Relaxed structures from a DFT study of Cl at the coincidence interface of Rh(111) with two sheets of graphene

They can include metastable forms and reference structures, such as a clean host or a free molecule. Learned potentials proposed many of the starting structures, and made any amorphous part.

A slab (C64ClRh91), relaxed in r2SCAN+rVV10 with the first 45 atoms held:
156
Lattice="9.3746 2.3196 0 -6.6962 6.9589 0 0 0 32.23" pbc="T T F"
C -3.356 3.497 9.67
C 5.347 3.485 9.67
C 4 3.873 9.671
C 6.356 4.457 9.671
C 3.663 5.233 9.67
C 4.673 6.205 9.671
C 5.68 2.144 9.925
C 3.005 2.914 9.928
C 7.684 4.075 9.928
C -2.361 4.456 9.925
C 2.336 5.615 9.925
C 4.34 7.546 9.928
C 4.676 1.186 10.109
C 3.344 1.572 10.128
C 7.012 1.767 10.12
C -0.698 2.72 10.128
C 8.012 2.727 10.109
C 1.674 3.304 10.109
C -1.03 4.066 10.109
C 1.343 4.65 10.12
C -2.7 5.798 10.12
C -4.032 6.185 10.109
C 2.008 6.963 10.109
C 3.008 7.923 10.128
C 2.346 0.584 10.385
C 0.992 0.979 10.434
C 0.657 2.349 10.385
C 9.347 2.323 10.385
C -0.012 5.023 10.369
C -0.347 6.391 10.406
C -1.7 6.785 10.369
C 0.67 7.366 10.369
Rh 0.968 2.531 12.643
Rh 9.034 2.502 12.643
Rh -0.329 4.842 12.638
Rh -4.348 7.182 12.643
Rh -1.699 7.15 12.638
Rh 0.985 7.182 12.638
Rh -1.703 2.513 12.715
Rh 3.668 2.546 12.715
Rh 6.334 2.536 12.712
Rh -3.027 4.827 12.712
Rh 5.01 4.845 12.739
Rh 2.348 4.853 12.712
Rh 3.69 7.157 12.715
C 5.274 3.55 6.529
C 4.939 4.905 6.502
C 3.599 5.291 6.539
C 5.944 5.871 6.532
C 6.948 1.812 6.649
C 4.27 2.585 6.584
C 2.93 2.971 6.606
C -2.091 3.165 6.578
C 6.613 3.164 6.577
C 7.618 4.131 6.595
C 2.595 4.325 6.59
C -3.766 4.905 6.59
C 3.265 6.644 6.593
C 4.27 7.611 6.612
C 2.261 0.652 6.683
C 4.604 1.232 6.653
C -0.418 1.425 6.663
C 1.926 2.006 6.67
C 0.587 2.392 6.676
C 9.291 2.391 6.679
C 0.252 3.745 6.671
C -1.088 4.131 6.65
C 1.257 4.711 6.658
C -1.423 5.484 6.678
C -2.762 5.87 6.657
C 0.922 6.064 6.683
C -0.418 6.451 6.706
C -5.44 6.644 6.675
C 1.927 7.03 6.66
C -3.096 7.224 6.677
C -0.753 7.805 6.676
C 1.591 8.384 6.673
Rh 5.011 1.739 14.849
Rh -1.675 4.081 14.85
Rh 0.987 4.059 14.84
Rh -3.034 6.401 14.841
Rh -0.346 6.39 14.839
Rh 1.007 8.713 14.839
Rh -0.337 1.749 14.86
Rh 2.324 1.746 14.86
Rh 3.661 4.062 14.859
Rh 6.36 4.068 14.859
Rh -5.706 6.4 14.86
Rh 2.32 6.397 14.85
Rh 5.008 6.404 14.859
Rh 0.992 0.979 17.024
Rh 3.675 0.979 17.019
Rh -3.028 3.301 17.019
Rh -0.35 3.305 17.02
Rh 2.332 3.3 17.023
Rh 5.014 3.299 17.025
Rh 7.687 3.3 17.022
Rh -4.366 5.617 17.023
Rh -1.687 5.622 17.019
Rh 0.991 5.617 17.013
Rh 3.671 5.615 17.02
Rh -0.347 7.938 17.008
Rh 2.324 7.932 17.025
Rh -1.686 2.524 19.218
Rh 0.991 2.524 19.22
Rh 3.666 2.529 19.22
Rh 6.351 2.526 19.212
Rh 9.034 2.526 19.222
Rh -3.025 4.848 19.215
Rh -0.35 4.842 19.215
Rh 2.329 4.846 19.214
Rh 5.009 4.848 19.212
Rh -4.365 7.166 19.221
Rh -1.689 7.165 19.21
Rh 0.997 7.164 19.211
Rh 3.675 7.168 19.22
Rh 5.012 1.746 21.401
Rh -0.348 1.753 21.415
Rh 2.334 1.754 21.415
Rh -1.683 4.077 21.415
Rh 0.993 4.075 21.411
Rh 3.675 4.069 21.416
Rh 6.348 4.069 21.416
Rh -5.707 6.392 21.42
Rh -3.019 6.393 21.417
Rh -0.339 6.397 21.401
Rh 2.33 6.395 21.417
Rh 5.011 6.391 21.41
Rh 0.985 8.715 21.402
Rh 0.995 0.979 23.579
Rh 3.673 0.983 23.578
Rh -3.027 3.302 23.579
Rh -0.348 3.301 23.579
Rh 2.333 3.302 23.579
Rh 5.013 3.318 23.611
Rh 7.692 3.297 23.579
Rh -4.364 5.616 23.581
Rh -1.702 5.612 23.613
Rh 0.989 5.619 23.579
Rh 3.674 5.621 23.579
Rh -0.347 7.939 23.574
Rh 2.347 7.928 23.612
Rh -1.655 2.511 25.725
Rh 0.992 2.527 25.73
Rh 3.668 2.52 25.73
Rh 6.355 2.517 25.729
Rh 9.022 2.532 25.73
Rh -0.34 4.849 25.731
Rh 2.302 4.828 25.725
Rh -4.367 7.202 25.725
Rh -1.68 7.178 25.73
Rh 0.979 7.167 25.73
Rh 5.013 4.798 25.766
Rh -2.985 4.875 25.766
Rh 3.627 7.187 25.765
Cl 5.014 6.394 27.595

A slab (C64ClRh91), relaxed in r2SCAN+rVV10 with the first 45 atoms held:
156
Lattice="9.3746 2.3196 0 -6.6962 6.9589 0 0 0 32.23" pbc="T T F"
C -3.356 3.497 9.67
C 5.347 3.485 9.67
C 4 3.873 9.671
C 6.356 4.457 9.671
C 3.663 5.233 9.67
C 4.673 6.205 9.671
C 5.68 2.144 9.925
C 3.005 2.914 9.928
C 7.684 4.075 9.928
C -2.361 4.456 9.925
C 2.336 5.615 9.925
C 4.34 7.546 9.928
C 4.676 1.186 10.109
C 3.344 1.572 10.128
C 7.012 1.767 10.12
C -0.698 2.72 10.128
C 8.012 2.727 10.109
C 1.674 3.304 10.109
C -1.03 4.066 10.109
C 1.343 4.65 10.12
C -2.7 5.798 10.12
C -4.032 6.185 10.109
C 2.008 6.963 10.109
C 3.008 7.923 10.128
C 2.346 0.584 10.385
C 0.992 0.979 10.434
C 0.657 2.349 10.385
C 9.347 2.323 10.385
C -0.012 5.023 10.369
C -0.347 6.391 10.406
C -1.7 6.785 10.369
C 0.67 7.366 10.369
Rh 0.968 2.531 12.643
Rh 9.034 2.502 12.643
Rh -0.329 4.842 12.638
Rh -4.348 7.182 12.643
Rh -1.699 7.15 12.638
Rh 0.985 7.182 12.638
Rh -1.703 2.513 12.715
Rh 3.668 2.546 12.715
Rh 6.334 2.536 12.712
Rh -3.027 4.827 12.712
Rh 5.01 4.845 12.739
Rh 2.348 4.853 12.712
Rh 3.69 7.157 12.715
C 5.337 3.408 6.548
C 5.002 4.762 6.511
C 3.662 5.148 6.544
C 6.007 5.728 6.538
C 4.332 2.442 6.605
C 2.993 2.829 6.625
C -2.029 3.022 6.591
C 6.676 3.022 6.598
C 7.68 3.988 6.613
C 2.658 4.182 6.602
C -3.703 4.762 6.588
C 3.327 6.502 6.591
C 4.332 7.468 6.607
C -0.356 1.282 6.679
C 1.989 1.863 6.687
C 0.649 2.249 6.693
C 0.314 3.602 6.687
C -1.025 3.988 6.662
C 1.32 4.568 6.669
C -1.36 5.341 6.687
C -2.699 5.727 6.661
C 0.985 5.921 6.691
C -0.355 6.308 6.718
C -5.377 6.501 6.676
C 1.989 6.887 6.663
C -3.034 7.081 6.687
C -4.373 7.468 6.692
C -0.69 7.662 6.694
C -2.029 8.048 6.673
C 1.654 8.241 6.682
C 0.314 8.628 6.668
C 2.658 9.207 6.687
Rh 5.011 1.739 14.85
Rh 0.987 4.06 14.84
Rh -3.033 6.402 14.84
Rh -0.347 6.392 14.84
Rh 1.006 8.713 14.841
Rh -0.338 1.749 14.859
Rh 2.324 1.746 14.861
Rh -1.676 4.082 14.851
Rh 3.661 4.064 14.858
Rh 6.361 4.069 14.859
Rh -5.706 6.401 14.86
Rh 2.32 6.397 14.85
Rh 5.008 6.404 14.859
Rh 0.992 0.98 17.024
Rh 3.676 0.98 17.022
Rh -3.027 3.3 17.022
Rh -0.349 3.304 17.02
Rh 2.332 3.301 17.022
Rh 5.012 3.3 17.021
Rh 7.686 3.3 17.024
Rh -4.365 5.618 17.024
Rh -1.687 5.62 17.014
Rh 0.991 5.619 17.013
Rh 3.671 5.617 17.02
Rh -0.347 7.939 17.014
Rh 2.326 7.933 17.022
Rh -1.684 2.526 19.218
Rh 0.992 2.525 19.22
Rh 3.667 2.526 19.218
Rh 6.352 2.523 19.214
Rh 9.034 2.526 19.221
Rh -0.349 4.845 19.213
Rh 2.327 4.847 19.213
Rh -3.025 4.851 19.216
Rh 5.009 4.85 19.211
Rh -4.365 7.167 19.223
Rh -1.689 7.164 19.213
Rh 0.995 7.165 19.213
Rh 3.673 7.17 19.221
Rh -0.35 1.756 21.411
Rh 2.333 1.755 21.421
Rh 5.013 1.757 21.412
Rh -1.685 4.074 21.416
Rh 0.993 4.075 21.41
Rh 3.673 4.072 21.406
Rh 6.351 4.071 21.411
Rh -5.707 6.394 21.42
Rh -3.019 6.395 21.416
Rh -0.343 6.395 21.405
Rh 2.333 6.393 21.417
Rh 5.012 6.387 21.416
Rh 0.989 8.712 21.411
Rh 1.002 0.978 23.597
Rh 3.662 0.976 23.596
Rh -3.023 3.312 23.595
Rh -0.345 3.301 23.58
Rh 2.332 3.303 23.58
Rh 5.008 3.304 23.576
Rh 7.693 3.3 23.578
Rh -4.364 5.62 23.568
Rh -1.692 5.614 23.597
Rh 0.992 5.62 23.58
Rh 3.67 5.63 23.594
Rh -0.348 7.936 23.578
Rh 2.34 7.933 23.596
Rh -1.68 2.523 25.728
Rh 0.988 2.537 25.73
Rh 3.672 2.536 25.728
Rh 6.349 2.529 25.725
Rh 8.998 2.543 25.721
Rh -0.337 4.846 25.731
Rh 2.326 4.84 25.73
Rh 5.012 4.815 25.721
Rh -1.658 7.186 25.722
Rh 0.985 7.164 25.729
Rh -3.002 4.839 25.777
Rh -4.368 7.19 25.777
Rh 3.652 7.153 25.777
Cl -4.363 5.616 27.644

A slab (C64ClRh90), relaxed in r2SCAN+rVV10 with the first 45 atoms held:
155
Lattice="9.3746 2.3196 0 -6.6962 6.9589 0 0 0 32.23" pbc="T T F"
C -3.356 3.497 9.67
C 5.347 3.485 9.67
C 4 3.873 9.671
C 6.356 4.457 9.671
C 3.663 5.233 9.67
C 4.673 6.205 9.671
C 5.68 2.144 9.925
C 3.005 2.914 9.928
C 7.684 4.075 9.928
C -2.361 4.456 9.925
C 2.336 5.615 9.925
C 4.34 7.546 9.928
C 4.676 1.186 10.109
C 3.344 1.572 10.128
C 7.012 1.767 10.12
C -0.698 2.72 10.128
C 8.012 2.727 10.109
C 1.674 3.304 10.109
C -1.03 4.066 10.109
C 1.343 4.65 10.12
C -2.7 5.798 10.12
C -4.032 6.185 10.109
C 2.008 6.963 10.109
C 3.008 7.923 10.128
C 2.346 0.584 10.385
C 0.992 0.979 10.434
C 0.657 2.349 10.385
C 9.347 2.323 10.385
C -0.012 5.023 10.369
C -0.347 6.391 10.406
C -1.7 6.785 10.369
C 0.67 7.366 10.369
Rh 0.968 2.531 12.643
Rh 9.034 2.502 12.643
Rh -0.329 4.842 12.638
Rh -4.348 7.182 12.643
Rh -1.699 7.15 12.638
Rh 0.985 7.182 12.638
Rh -1.703 2.513 12.715
Rh 3.668 2.546 12.715
Rh 6.334 2.536 12.712
Rh -3.027 4.827 12.712
Rh 5.01 4.845 12.739
Rh 2.348 4.853 12.712
Rh 3.69 7.157 12.715
C 5.298 3.399 6.531
C 4.963 4.753 6.497
C 3.623 5.14 6.536
C 5.968 5.72 6.517
C -0.395 1.274 6.647
C 4.293 2.434 6.593
C 2.954 2.821 6.615
C -2.068 3.014 6.561
C 6.637 3.013 6.57
C -1.065 3.979 6.634
C 7.642 3.98 6.58
C 2.619 4.174 6.594
C -3.742 4.754 6.571
C -2.739 5.719 6.642
C 3.288 6.493 6.58
C 1.95 6.879 6.646
C 4.293 7.46 6.594
C 0.275 8.62 6.64
C 1.95 1.854 6.672
C 0.61 2.24 6.668
C 0.275 3.594 6.662
C 1.281 4.56 6.653
C -1.399 5.333 6.663
C 0.945 5.913 6.672
C -0.394 6.299 6.694
C -5.416 6.492 6.658
C -3.073 7.073 6.672
C -4.412 7.459 6.677
C -0.729 7.654 6.671
C -2.068 8.04 6.656
C 1.614 8.233 6.657
C 2.619 9.199 6.66
Rh 5.011 1.739 14.849
Rh -1.674 4.081 14.849
Rh 0.985 4.06 14.841
Rh -3.033 6.403 14.839
Rh -0.347 6.392 14.84
Rh 2.319 6.398 14.847
Rh 1.006 8.713 14.842
Rh -0.338 1.749 14.858
Rh 2.325 1.746 14.86
Rh 3.661 4.064 14.859
Rh 6.361 4.068 14.86
Rh -5.706 6.401 14.862
Rh 5.008 6.405 14.86
Rh 0.993 0.98 17.026
Rh 3.675 0.976 17.024
Rh -3.028 3.301 17.019
Rh -0.347 3.304 17.024
Rh 2.333 3.301 17.02
Rh 5.011 3.3 17.019
Rh 7.687 3.302 17.023
Rh -4.368 5.616 17.026
Rh -1.687 5.619 17.012
Rh 0.992 5.62 17.012
Rh 3.669 5.617 17.018
Rh -0.348 7.94 17.012
Rh 2.326 7.937 17.025
Rh -1.687 2.529 19.217
Rh 0.99 2.53 19.216
Rh 3.672 2.529 19.217
Rh 6.353 2.522 19.214
Rh 9.028 2.536 19.23
Rh -0.349 4.849 19.216
Rh 2.325 4.847 19.21
Rh 5.011 4.847 19.208
Rh -3.023 4.851 19.21
Rh -4.357 7.165 19.224
Rh -1.682 7.168 19.212
Rh 0.993 7.167 19.212
Rh 3.664 7.166 19.224
Rh -0.349 1.753 21.414
Rh 2.322 1.766 21.397
Rh 5.007 1.753 21.416
Rh -1.682 4.079 21.415
Rh 0.988 4.08 21.417
Rh 3.669 4.075 21.407
Rh 6.349 4.075 21.409
Rh -5.691 6.401 21.408
Rh -3.026 6.399 21.411
Rh -0.345 6.391 21.41
Rh 2.338 6.399 21.409
Rh 5.013 6.394 21.409
Rh 0.994 8.71 21.421
Rh 0.994 0.977 23.567
Rh 3.685 0.966 23.598
Rh -3.013 3.309 23.575
Rh -0.349 3.335 23.623
Rh 2.32 3.299 23.574
Rh 5.012 3.294 23.573
Rh 7.689 3.298 23.576
Rh -4.364 5.616 23.571
Rh -1.656 5.609 23.617
Rh 0.967 5.601 23.62
Rh 3.666 5.617 23.568
Rh -0.344 7.917 23.583
Rh 2.315 7.925 23.6
Rh -1.7 2.52 25.701
Rh 0.991 2.504 25.701
Rh 3.661 2.523 25.725
Rh 9.026 2.537 25.721
Rh 6.351 2.562 25.727
Rh -3.055 4.837 25.705
Rh 2.365 4.816 25.702
Rh 5.005 4.848 25.725
Rh -4.372 7.167 25.719
Rh -1.719 7.177 25.745
Rh 3.681 7.157 25.72
Rh 1.044 7.165 25.752
Cl -0.341 6.484 27.52

A slab (C64ClRh91), relaxed in r2SCAN+rVV10 with the first 45 atoms held:
156
Lattice="9.3746 2.3196 0 -6.6962 6.9589 0 0 0 32.23" pbc="T T F"
C -3.356 3.497 9.67
C 5.347 3.485 9.67
C 4 3.873 9.671
C 6.356 4.457 9.671
C 3.663 5.233 9.67
C 4.673 6.205 9.671
C 5.68 2.144 9.925
C 3.005 2.914 9.928
C 7.684 4.075 9.928
C -2.361 4.456 9.925
C 2.336 5.615 9.925
C 4.34 7.546 9.928
C 4.676 1.186 10.109
C 3.344 1.572 10.128
C 7.012 1.767 10.12
C -0.698 2.72 10.128
C 8.012 2.727 10.109
C 1.674 3.304 10.109
C -1.03 4.066 10.109
C 1.343 4.65 10.12
C -2.7 5.798 10.12
C -4.032 6.185 10.109
C 2.008 6.963 10.109
C 3.008 7.923 10.128
C 2.346 0.584 10.385
C 0.992 0.979 10.434
C 0.657 2.349 10.385
C 9.347 2.323 10.385
C -0.012 5.023 10.369
C -0.347 6.391 10.406
C -1.7 6.785 10.369
C 0.67 7.366 10.369
Rh 0.968 2.531 12.643
Rh 9.034 2.502 12.643
Rh -0.329 4.842 12.638
Rh -4.348 7.182 12.643
Rh -1.699 7.15 12.638
Rh 0.985 7.182 12.638
Rh -1.703 2.513 12.715
Rh 3.668 2.546 12.715
Rh 6.334 2.536 12.712
Rh -3.027 4.827 12.712
Rh 5.01 4.845 12.739
Rh 2.348 4.853 12.712
Rh 3.69 7.157 12.715
Cl 0.55 2.135 3.82
C 5.215 3.512 6.537
C 4.88 4.865 6.504
C 3.539 5.252 6.548
C 5.887 5.833 6.533
C 4.209 2.546 6.607
C -2.149 3.125 6.599
C 6.556 3.126 6.592
C 7.561 4.092 6.631
C 2.536 4.285 6.623
C -3.824 4.866 6.592
C 3.206 6.606 6.601
C 4.21 7.574 6.622
C 2.201 0.614 6.736
C 4.545 1.194 6.671
C -0.478 1.386 6.73
C 6.889 1.774 6.662
C 1.868 1.967 6.747
C 9.232 2.354 6.727
C 2.87 2.932 6.655
C 0.193 3.706 6.736
C -1.146 4.091 6.684
C 1.197 4.671 6.701
C -1.481 5.444 6.692
C -2.821 5.832 6.665
C 0.863 6.025 6.702
C -0.477 6.412 6.719
C -5.499 6.605 6.713
C 1.868 6.992 6.673
C -3.156 7.186 6.702
C -0.812 7.766 6.684
C 1.533 8.346 6.696
C 0.528 2.353 6.754
Rh 5.012 1.739 14.849
Rh -1.675 4.08 14.849
Rh 0.987 4.059 14.84
Rh -3.033 6.403 14.839
Rh -0.346 6.392 14.84
Rh 2.319 6.397 14.849
Rh 1.006 8.713 14.839
Rh -0.337 1.749 14.86
Rh 2.325 1.746 14.859
Rh 3.661 4.064 14.858
Rh 6.362 4.068 14.858
Rh -5.705 6.401 14.859
Rh 5.008 6.404 14.858
Rh 0.992 0.98 17.024
Rh 3.676 0.978 17.02
Rh -3.028 3.3 17.02
Rh -0.35 3.305 17.02
Rh 2.332 3.3 17.023
Rh 5.011 3.301 17.02
Rh 7.687 3.3 17.023
Rh -4.365 5.617 17.023
Rh -1.687 5.619 17.013
Rh 0.992 5.618 17.014
Rh 3.671 5.617 17.02
Rh -0.347 7.939 17.013
Rh 2.327 7.934 17.02
Rh -1.684 2.524 19.218
Rh 0.991 2.525 19.22
Rh 3.668 2.526 19.218
Rh 6.352 2.523 19.213
Rh 9.031 2.527 19.22
Rh -0.348 4.845 19.212
Rh 2.328 4.846 19.213
Rh 5.01 4.846 19.211
Rh -3.023 4.85 19.213
Rh -4.365 7.168 19.221
Rh -1.686 7.167 19.212
Rh 0.994 7.165 19.213
Rh 3.672 7.169 19.218
Rh -0.347 1.754 21.416
Rh 2.334 1.755 21.417
Rh 5.012 1.754 21.412
Rh -1.685 4.073 21.412
Rh 0.994 4.075 21.412
Rh 3.673 4.074 21.412
Rh 6.35 4.073 21.411
Rh -5.702 6.392 21.417
Rh -3.022 6.392 21.412
Rh -0.345 6.393 21.411
Rh 2.333 6.393 21.412
Rh 5.012 6.392 21.412
Rh 0.993 8.711 21.412
Rh 0.994 0.981 23.584
Rh 3.673 0.981 23.584
Rh -3.024 3.3 23.582
Rh -0.346 3.302 23.584
Rh 2.333 3.301 23.584
Rh 5.011 3.3 23.582
Rh 7.689 3.3 23.585
Rh -4.362 5.62 23.584
Rh -1.684 5.62 23.585
Rh 0.993 5.621 23.585
Rh 3.672 5.62 23.582
Rh -0.346 7.939 23.585
Rh 2.332 7.939 23.584
Rh -1.686 2.528 25.733
Rh 0.993 2.529 25.733
Rh 3.671 2.529 25.733
Rh 6.348 2.529 25.733
Rh 9.028 2.529 25.733
Rh -3.025 4.847 25.733
Rh -0.347 4.848 25.733
Rh 2.332 4.849 25.732
Rh 5.01 4.848 25.732
Rh -4.365 7.168 25.733
Rh -1.687 7.168 25.734
Rh 0.993 7.168 25.733
Rh 3.672 7.168 25.733

A slab (C64Rh91), relaxed in r2SCAN+rVV10 with the first 45 atoms held:
155
Lattice="9.3746 2.3196 0 -6.6962 6.9589 0 0 0 32.23" pbc="T T F"
C -3.356 3.497 9.67
C 5.347 3.485 9.67
C 4 3.873 9.671
C 6.356 4.457 9.671
C 3.663 5.233 9.67
C 4.673 6.205 9.671
C 5.68 2.144 9.925
C 3.005 2.914 9.928
C 7.684 4.075 9.928
C -2.361 4.456 9.925
C 2.336 5.615 9.925
C 4.34 7.546 9.928
C 4.676 1.186 10.109
C 3.344 1.572 10.128
C 7.012 1.767 10.12
C -0.698 2.72 10.128
C 8.012 2.727 10.109
C 1.674 3.304 10.109
C -1.03 4.066 10.109
C 1.343 4.65 10.12
C -2.7 5.798 10.12
C -4.032 6.185 10.109
C 2.008 6.963 10.109
C 3.008 7.923 10.128
C 2.346 0.584 10.385
C 0.992 0.979 10.434
C 0.657 2.349 10.385
C 9.347 2.323 10.385
C -0.012 5.023 10.369
C -0.347 6.391 10.406
C -1.7 6.785 10.369
C 0.67 7.366 10.369
Rh 0.968 2.531 12.643
Rh 9.034 2.502 12.643
Rh -0.329 4.842 12.638
Rh -4.348 7.182 12.643
Rh -1.699 7.15 12.638
Rh 0.985 7.182 12.638
Rh -1.703 2.513 12.715
Rh 3.668 2.546 12.715
Rh 6.334 2.536 12.712
Rh -3.027 4.827 12.712
Rh 5.01 4.845 12.739
Rh 2.348 4.853 12.712
Rh 3.69 7.157 12.715
C -3.324 3.467 6.535
C 5.38 3.466 6.536
C 5.045 4.82 6.503
C 3.706 5.207 6.531
C -1.651 1.727 6.609
C 4.376 2.5 6.587
C 3.037 2.887 6.605
C -1.985 3.08 6.589
C 6.719 3.08 6.59
C 2.702 4.24 6.584
C -3.659 4.82 6.584
C -4.999 5.207 6.601
C 3.371 6.56 6.582
C -0.312 1.341 6.673
C 2.033 1.921 6.67
C 0.693 2.307 6.682
C 0.358 3.66 6.675
C -0.982 4.046 6.656
C 1.363 4.626 6.653
C -1.316 5.399 6.679
C -2.656 5.786 6.654
C 1.028 5.98 6.677
C -0.311 6.366 6.704
C -5.333 6.559 6.668
C -6.673 6.946 6.68
C 2.033 6.946 6.651
C -2.99 7.139 6.673
C -4.329 7.526 6.679
C -0.647 7.72 6.679
C -1.986 8.107 6.655
C 1.697 8.299 6.674
C 0.358 8.687 6.657
Rh 5.012 1.739 14.85
Rh -1.675 4.08 14.85
Rh 0.987 4.06 14.84
Rh -3.033 6.403 14.84
Rh -0.346 6.392 14.841
Rh 2.319 6.397 14.85
Rh 1.006 8.713 14.84
Rh -0.337 1.749 14.86
Rh 2.325 1.746 14.86
Rh 3.661 4.064 14.859
Rh 6.362 4.068 14.859
Rh -5.705 6.401 14.86
Rh 5.008 6.404 14.859
Rh 0.992 0.98 17.025
Rh 3.677 0.979 17.02
Rh -3.028 3.3 17.02
Rh -0.35 3.305 17.02
Rh 2.332 3.3 17.023
Rh 5.011 3.301 17.02
Rh 7.687 3.3 17.023
Rh -4.365 5.618 17.023
Rh -1.687 5.619 17.014
Rh 0.992 5.618 17.014
Rh 3.671 5.617 17.02
Rh -0.347 7.939 17.014
Rh 2.327 7.934 17.02
Rh -1.684 2.524 19.218
Rh 0.991 2.525 19.221
Rh 3.668 2.526 19.218
Rh 6.352 2.523 19.214
Rh 9.031 2.527 19.221
Rh -0.348 4.845 19.213
Rh 2.328 4.846 19.214
Rh 5.01 4.846 19.211
Rh -3.023 4.85 19.214
Rh -4.365 7.168 19.221
Rh -1.686 7.167 19.213
Rh 0.994 7.165 19.213
Rh 3.672 7.169 19.218
Rh -0.347 1.754 21.417
Rh 2.334 1.755 21.417
Rh 5.012 1.754 21.412
Rh -1.685 4.073 21.412
Rh 0.994 4.075 21.413
Rh 3.673 4.074 21.412
Rh 6.35 4.073 21.412
Rh -5.702 6.392 21.417
Rh -3.022 6.392 21.413
Rh -0.345 6.393 21.411
Rh 2.333 6.393 21.413
Rh 5.012 6.392 21.412
Rh 0.993 8.712 21.413
Rh 0.994 0.981 23.585
Rh 3.673 0.981 23.585
Rh -3.024 3.3 23.583
Rh -0.346 3.302 23.585
Rh 2.333 3.301 23.585
Rh 5.011 3.3 23.583
Rh 7.689 3.3 23.585
Rh -4.363 5.62 23.585
Rh -1.684 5.62 23.586
Rh 0.993 5.621 23.586
Rh 3.672 5.621 23.583
Rh -0.346 7.939 23.586
Rh 2.332 7.939 23.585
Rh -1.686 2.528 25.734
Rh 0.993 2.529 25.733
Rh 3.671 2.529 25.734
Rh 6.348 2.529 25.733
Rh 9.028 2.529 25.733
Rh -3.025 4.848 25.733
Rh -0.347 4.848 25.734
Rh 2.332 4.849 25.733
Rh 5.01 4.848 25.733
Rh -4.365 7.168 25.733
Rh -1.687 7.168 25.734
Rh 0.993 7.168 25.734
Rh 3.672 7.168 25.734

A slab (C64ClRh91), relaxed in r2SCAN+rVV10 with the first 45 atoms held:
156
Lattice="9.3746 2.3196 0 -6.6962 6.9589 0 0 0 32.23" pbc="T T F"
C -3.356 3.497 9.67
C 5.347 3.485 9.67
C 4 3.873 9.671
C 6.356 4.457 9.671
C 3.663 5.233 9.67
C 4.673 6.205 9.671
C 5.68 2.144 9.925
C 3.005 2.914 9.928
C 7.684 4.075 9.928
C -2.361 4.456 9.925
C 2.336 5.615 9.925
C 4.34 7.546 9.928
C 4.676 1.186 10.109
C 3.344 1.572 10.128
C 7.012 1.767 10.12
C -0.698 2.72 10.128
C 8.012 2.727 10.109
C 1.674 3.304 10.109
C -1.03 4.066 10.109
C 1.343 4.65 10.12
C -2.7 5.798 10.12
C -4.032 6.185 10.109
C 2.008 6.963 10.109
C 3.008 7.923 10.128
C 2.346 0.584 10.385
C 0.992 0.979 10.434
C 0.657 2.349 10.385
C 9.347 2.323 10.385
C -0.012 5.023 10.369
C -0.347 6.391 10.406
C -1.7 6.785 10.369
C 0.67 7.366 10.369
Rh 0.968 2.531 12.643
Rh 9.034 2.502 12.643
Rh -0.329 4.842 12.638
Rh -4.348 7.182 12.643
Rh -1.699 7.15 12.638
Rh 0.985 7.182 12.638
Rh -1.703 2.513 12.715
Rh 3.668 2.546 12.715
Rh 6.334 2.536 12.712
Rh -3.027 4.827 12.712
Rh 5.01 4.845 12.739
Rh 2.348 4.853 12.712
Rh 3.69 7.157 12.715
Cl 0.369 3.776 3.832
C 4.079 3.966 6.542
C 5.086 4.933 6.509
C 4.751 6.286 6.542
C 5.756 2.226 6.604
C 4.416 2.613 6.589
C -1.944 3.193 6.637
C 6.761 3.193 6.596
C 2.741 4.352 6.618
C -2.279 4.546 6.647
C 6.427 4.547 6.554
C -3.617 4.933 6.603
C 2.406 5.705 6.629
C 3.411 6.672 6.592
C 1.068 1.067 6.74
C -0.272 1.455 6.727
C 3.412 1.648 6.668
C 2.073 2.035 6.719
C -0.608 2.806 6.728
C 8.099 2.808 6.675
C 1.74 3.387 6.715
C 0.399 3.774 6.749
C -1.275 5.512 6.723
C 1.068 6.092 6.711
C -3.953 6.286 6.668
C -5.293 6.674 6.692
C -1.61 6.865 6.703
C -2.949 7.253 6.688
C 0.734 7.445 6.696
C -0.606 7.833 6.681
C 3.077 8.025 6.662
C 1.738 8.412 6.683
C 0.064 5.127 6.752
Rh 5.012 1.739 14.849
Rh -1.675 4.08 14.849
Rh 0.987 4.059 14.84
Rh -3.033 6.403 14.839
Rh -0.346 6.392 14.84
Rh 2.319 6.397 14.849
Rh 1.006 8.713 14.839
Rh -0.337 1.749 14.859
Rh 2.325 1.747 14.859
Rh 3.661 4.064 14.858
Rh 6.361 4.068 14.858
Rh -5.705 6.401 14.859
Rh 5.008 6.404 14.858
Rh 0.992 0.98 17.024
Rh 3.676 0.979 17.02
Rh -3.028 3.3 17.02
Rh -0.349 3.305 17.02
Rh 2.332 3.3 17.023
Rh 5.011 3.301 17.02
Rh 7.687 3.3 17.023
Rh -4.365 5.618 17.023
Rh -1.687 5.619 17.013
Rh 0.992 5.619 17.014
Rh 3.671 5.617 17.02
Rh -0.347 7.939 17.013
Rh 2.327 7.934 17.02
Rh -1.684 2.524 19.218
Rh 0.991 2.525 19.22
Rh 3.668 2.526 19.218
Rh 6.352 2.523 19.213
Rh 9.031 2.527 19.22
Rh -0.348 4.845 19.212
Rh 2.328 4.846 19.213
Rh 5.01 4.846 19.21
Rh -3.023 4.85 19.213
Rh -4.365 7.168 19.22
Rh -1.686 7.167 19.212
Rh 0.994 7.165 19.213
Rh 3.672 7.169 19.218
Rh -0.347 1.754 21.416
Rh 2.334 1.755 21.417
Rh 5.012 1.754 21.412
Rh -1.685 4.073 21.412
Rh 0.994 4.075 21.412
Rh 3.673 4.074 21.412
Rh 6.35 4.073 21.411
Rh -5.702 6.392 21.417
Rh -3.022 6.392 21.412
Rh -0.346 6.393 21.41
Rh 2.333 6.393 21.412
Rh 5.012 6.392 21.412
Rh 0.993 8.711 21.412
Rh 0.994 0.981 23.584
Rh 3.673 0.981 23.584
Rh -3.024 3.301 23.582
Rh -0.346 3.302 23.584
Rh 2.333 3.301 23.584
Rh 5.011 3.3 23.582
Rh 7.689 3.3 23.585
Rh -4.363 5.62 23.584
Rh -1.684 5.62 23.585
Rh 0.993 5.621 23.585
Rh 3.672 5.621 23.582
Rh -0.346 7.939 23.585
Rh 2.332 7.939 23.584
Rh -1.687 2.528 25.733
Rh 0.993 2.529 25.733
Rh 3.671 2.529 25.733
Rh 6.348 2.529 25.733
Rh 9.028 2.529 25.733
Rh -3.025 4.848 25.733
Rh -0.347 4.848 25.733
Rh 2.332 4.849 25.732
Rh 5.01 4.848 25.732
Rh -4.365 7.168 25.733
Rh -1.687 7.168 25.734
Rh 0.993 7.168 25.733
Rh 3.672 7.168 25.733
